Relaxed surfaces of CaPd4Au8 (I4/mmm)

Miller indices refer to the conventional cell with roughly a = 9.3 Å, c = 5.6 Å. A slab's termination, or an adsorbate's site, needn't be the most stable one. Unless it was free, the lattice is the bulk crystal's, which may come from another functional.

A (101) slab (48 Au, 6 Ca and 24 Pd atoms), relaxed in r2SCAN with the first 30 atoms held:
78
Lattice="7.085 0 0 -2.1802 14.0013 0 0 0 29.2991" pbc="T T F"
Au 4.673 2.066 12.27
Au 3.583 9.066 12.27
Au 0.924 5.276 12.539
Au -0.166 12.276 12.539
Pd 2.452 0.933 13.319
Au 0.232 2.477 13.319
Pd 5.45 4.434 13.319
Au 3.583 6.39 13.319
Pd 1.362 7.934 13.319
Au -0.858 9.478 13.319
Pd 4.36 11.434 13.319
Au 2.493 13.391 13.319
Au 2.89 3.592 14.1
Au 1.8 10.593 14.1
Au -0.858 6.802 14.369
Au -1.948 13.803 14.369
Pd 1.362 1.867 15.699
Ca 4.905 1.867 15.699
Au -0.166 4.22 15.699
Pd 4.36 5.367 15.699
Au 1.8 6.515 15.699
Pd 0.272 8.868 15.699
Ca 3.815 8.868 15.699
Au -1.256 11.22 15.699
Pd 3.27 12.368 15.699
Au 0.71 13.516 15.699
Au 2.493 3.933 17.029
Au 1.402 10.933 17.029
Au 6.919 0.142 17.299
Au 5.829 7.143 17.299
Au -0.957 6.885 8.29
Au 5.646 4.195 8.363
Au 1.606 7.754 8.385
Au 2.559 0.66 8.474
Au 2.128 10.422 8.542
Au 4.675 11.422 8.497
Au 3.052 3.353 8.555
Pd 3.627 5.988 8.622
Pd -0.436 9.527 8.598
Pd 0.533 2.369 8.685
Pd 2.604 13.089 8.664
Au 1.047 5.131 9.186
Au 4.145 8.632 9.166
Au 5.121 1.649 9.367
Au 0.082 12.101 9.393
Pd -0.531 3.576 10.905
Pd 2.405 6.965 10.895
Pd -1.61 10.518 10.916
Ca -2.149 13.976 10.935
Pd 1.32 13.984 10.935
Au 1.978 2.37 11.032
Au 3.947 4.646 11.021
Au 0.931 9.36 11.002
Au 2.889 11.673 11.019
Ca 5.931 7.051 11.22
Au 2.529 1.297 18.094
Pd 0.221 2.786 18.054
Au 5.09 4.301 18.12
Pd 3.272 6.351 18.067
Au 1.422 8.295 18.106
Pd -0.844 9.823 18.101
Au 4.029 11.329 18.094
Pd 2.153 13.325 18.089
Au 0.666 5.487 18.744
Au -0.477 12.549 18.922
Au 5.089 1.7 19.342
Au 4.023 8.699 19.343
Ca 2.676 3.706 20.143
Ca 1.692 10.725 20.087
Au 0.696 1.248 20.302
Au 4.667 6.054 20.399
Au -0.385 8.49 20.448
Au 3.684 13.12 20.371
Pd 3.218 0.125 20.517
Pd 6.44 3.752 20.495
Pd 2.12 7.117 20.49
Pd 5.232 10.848 20.517
Au -0.01 6.058 21.653
